Relaxed structures: R-3m TlSbTe2(10-14) on Pm-3m CsPbCl3(110)

3 cells of TlSbTe2(10-14) on 3 of CsPbCl3(110), with [20-2-1] along [1-11]; the film is strained by +4.7% and +3.2% in the plane and −0.4% along its normal. The learned potential PET-MAD placed the film on the substrate, for up to three pairs of terminations. DFT then relaxed up to 6 Å on each side of the interface, with the rest of the substrate held and the rest of the film rigid, and the same atoms of each slab alone.

The interface (45 Cl, 15 Cs, 15 Pb, 21 Sb, 42 Te and 21 Tl atoms), relaxed in r2SCAN+rVV10:
159
Lattice="5.6251 7.9551 0 -11.2503 7.9551 0 0 0 53.76" pbc="T T F"
Cl -8.445 6.743 6.883
Cl -2.82 6.743 6.883
Cl 2.805 6.743 6.883
Pb -2.821 4.307 7.977
Pb 2.804 4.307 7.977
Pb -2.821 12.262 7.977
Cl -5.628 4.157 8.409
Cl -0.002 4.157 8.409
Cl -5.628 12.113 8.409
Cs -0.005 0.031 8.484
Cs -5.63 7.986 8.484
Cs -0.005 7.986 8.484
Cl -8.446 9.808 9.896
Cl -2.82 9.808 9.896
Cl 2.805 9.808 9.896
Cl -2.81 5.548 10.36
Cl 2.815 5.548 10.36
Cl -2.81 13.504 10.36
Cl 0 0 12.039
Cs -5.625 3.978 12.039
Cs 0 3.978 12.039
Pb -8.438 7.955 12.039
Cl -5.625 7.955 12.039
Pb -2.813 7.955 12.039
Cl 0 7.955 12.039
Pb 2.813 7.955 12.039
Cs -5.625 11.933 12.039
Cl -2.813 1.989 14.027
Cl -8.438 5.966 14.027
Cl -2.813 5.966 14.027
Cl 2.813 5.966 14.027
Cl -8.438 9.944 14.027
Cl -2.813 9.944 14.027
Cs 0 0 16.016
Cl -5.625 3.978 16.016
Pb -2.813 3.978 16.016
Cl 0 3.978 16.016
Pb 2.813 3.978 16.016
Cs -5.625 7.955 16.016
Cs 0 7.955 16.016
Cl -5.625 11.933 16.016
Pb -2.813 11.933 16.016
Cl -2.813 1.989 18.005
Cl -8.438 5.966 18.005
Cl -2.813 5.966 18.005
Cl 2.813 5.966 18.005
Cl -8.438 9.944 18.005
Cl -2.813 9.944 18.005
Cl 0 0 19.994
Cs -5.625 3.978 19.994
Cs 0 3.978 19.994
Pb -8.438 7.955 19.994
Cl -5.625 7.955 19.994
Pb -2.813 7.955 19.994
Cl 0 7.955 19.994
Pb 2.813 7.955 19.994
Cs -5.625 11.933 19.994
Cl 2.977 5.487 21.611
Cl -2.963 5.604 21.594
Cl -2.776 13.508 21.645
Cl -2.836 2.062 22.012
Cl -8.519 9.886 22.126
Cl -2.834 9.951 22.082
Cl -0.017 4.259 23.512
Cs -5.761 7.995 23.481
Cs 0.07 8.537 23.504
Cs -0.183 0.548 23.641
Pb 2.743 4.203 23.994
Cl -5.636 4.265 24.064
Pb -2.744 4.49 24.142
Cl -5.671 11.656 24.074
Pb -2.866 12.171 24.079
Cl -2.714 7.138 24.727
Cl 2.656 6.844 24.834
Cl -8.77 6.858 24.821
Te -9.373 10.047 27.246
Te -1.953 4.654 27.416
Tl -6.064 11.019 27.383
Tl 1.48 5.749 27.466
Te -5.762 7.408 27.474
Tl -2.481 8.258 27.55
Te 1.094 9.153 27.632
Te -2.596 11.805 27.589
Te -6.267 14.398 27.644
Sb -1.658 1.798 27.675
Sb -5.347 4.518 27.68
Sb -8.914 7.17 27.675
Te -1.386 1.64 30.502
Te -5.16 4.335 30.533
Tl -9.229 10.492 30.49
Te -8.903 6.986 30.629
Sb -6.346 14.404 30.55
Tl -1.691 5.193 30.661
Tl -5.523 7.826 30.676
Sb 1.047 9.1 30.655
Sb -2.684 11.828 30.695
Te 1.758 6.126 30.802
Te -1.975 8.779 30.833
Te -5.702 11.395 30.779
Te 1.218 9.275 33.776
Te -2.532 11.926 33.776
Te -6.282 14.578 33.776
Tl -0.966 2.236 33.902
Tl -4.717 4.888 33.902
Sb 1.844 6.207 33.898
Tl -8.467 7.54 33.902
Sb -1.906 8.859 33.898
Sb -5.656 11.51 33.898
Te -1.262 5.778 34.025
Te -5.012 8.43 34.025
Te -8.762 11.082 34.025
Te 1.807 6.129 36.975
Te -1.943 8.781 36.975
Te -5.694 11.433 36.975
Sb -1.317 5.713 37.096
Sb -5.067 8.365 37.096
Tl 1.497 9.698 37.1
Sb -8.818 11.017 37.096
Tl -2.253 12.35 37.1
Tl -6.003 15.002 37.1
Te -0.673 2.633 37.223
Te -4.423 5.285 37.223
Te -8.173 7.936 37.223
Te -1.355 5.636 40.173
Te -5.105 8.288 40.173
Te -8.855 10.939 40.173
Sb -0.729 2.568 40.295
Sb -4.479 5.22 40.295
Tl 2.086 6.553 40.299
Sb -8.229 7.872 40.295
Tl -1.665 9.204 40.299
Tl -5.415 11.856 40.299
Te 1.79 10.094 40.422
Te -1.96 12.746 40.422
Te -5.71 15.398 40.422
Te -0.523 2.84 43.433
Te -4.273 5.492 43.433
Te -8.023 8.143 43.433
Tl -0.839 6.388 43.524
Tl -4.589 9.04 43.524
Tl -8.339 11.691 43.524
Te 2.622 7.3 43.749
Te -1.128 9.952 43.749
Sb 2.026 10.45 43.696
Te -4.878 12.603 43.749
Sb -1.724 13.102 43.696
Sb -5.474 15.753 43.696
Sb 2.471 7.155 46.562
Sb -1.28 9.807 46.562
Te 2.047 10.445 46.589
Sb -5.03 12.458 46.562
Te -1.703 13.097 46.589
Te -5.453 15.748 46.589
Tl -0.313 3.161 46.743
Tl -4.063 5.812 46.743
Tl -7.813 8.464 46.743
Te -0.488 6.879 46.81
Te -4.238 9.53 46.81
Te -7.988 12.182 46.81

The strained slab of R-3m TlSbTe2(10-14) alone (21 Sb, 42 Te and 21 Tl atoms), relaxed in r2SCAN+rVV10:
84
Lattice="5.6251 7.9551 0 -11.2503 7.9551 0 0 0 33.6" pbc="T T F"
Te -1.955 4.785 7.145
Te -5.732 7.438 7.145
Te -9.484 10.084 7.144
Tl 1.421 5.793 7.2
Tl -2.297 8.445 7.208
Tl -6.068 11.098 7.211
Te 1.156 9.152 7.31
Te -2.589 11.811 7.314
Te -6.338 14.453 7.313
Sb -1.482 1.955 7.383
Sb -5.277 4.604 7.384
Sb -9.012 7.243 7.385
Te -1.41 1.656 10.215
Te -5.162 4.309 10.215
Te -8.914 6.964 10.219
Sb 1.073 9.14 10.229
Sb -6.428 14.447 10.243
Tl -1.718 5.203 10.343
Tl -5.467 7.852 10.343
Tl -9.216 10.51 10.349
Sb -2.675 11.797 10.254
Te 1.765 6.115 10.471
Te -1.989 8.772 10.474
Te -5.732 11.419 10.474
Te 1.294 9.462 13.475
Te -2.456 12.114 13.475
Te -6.206 14.766 13.475
Tl -0.89 2.424 13.601
Tl -4.64 5.076 13.601
Sb 1.92 6.394 13.597
Tl -8.39 7.727 13.601
Sb -1.83 9.046 13.597
Sb -5.58 11.698 13.597
Te -1.185 5.966 13.724
Te -4.936 8.617 13.724
Te -8.686 11.269 13.724
Te 1.883 6.317 16.674
Te -1.867 8.969 16.674
Te -5.617 11.62 16.674
Sb -1.241 5.901 16.796
Sb -4.991 8.553 16.796
Tl 1.573 9.886 16.799
Sb -8.741 11.204 16.796
Tl -2.177 12.537 16.799
Tl -5.927 15.189 16.799
Te -0.597 2.82 16.922
Te -4.347 5.472 16.922
Te -8.097 8.124 16.922
Te -1.279 5.823 19.872
Te -5.029 8.475 19.872
Te -8.779 11.127 19.872
Sb -0.653 2.756 19.994
Sb -4.403 5.407 19.994
Tl 2.162 6.74 19.998
Sb -8.153 8.059 19.994
Tl -1.588 9.392 19.998
Tl -5.338 12.044 19.998
Te 1.866 10.282 20.121
Te -1.884 12.934 20.121
Te -5.634 15.585 20.121
Te -0.446 3.027 23.132
Te -4.197 5.679 23.132
Te -7.947 8.331 23.132
Tl -0.762 6.575 23.223
Tl -4.512 9.227 23.223
Tl -8.262 11.879 23.223
Sb -3.523 2.682 23.395
Sb -7.273 5.334 23.395
Te 2.698 7.487 23.448
Sb -11.023 7.986 23.395
Te -1.052 10.139 23.448
Te -4.802 12.791 23.448
Te -3.502 2.677 26.288
Te -7.252 5.329 26.288
Sb 2.547 7.343 26.261
Te -11.002 7.981 26.288
Sb -1.203 9.994 26.261
Sb -4.953 12.646 26.261
Tl -0.236 3.348 26.442
Tl -3.986 6 26.442
Tl -7.737 8.652 26.442
Te -0.412 7.066 26.509
Te -4.162 9.718 26.509
Te -7.912 12.37 26.509
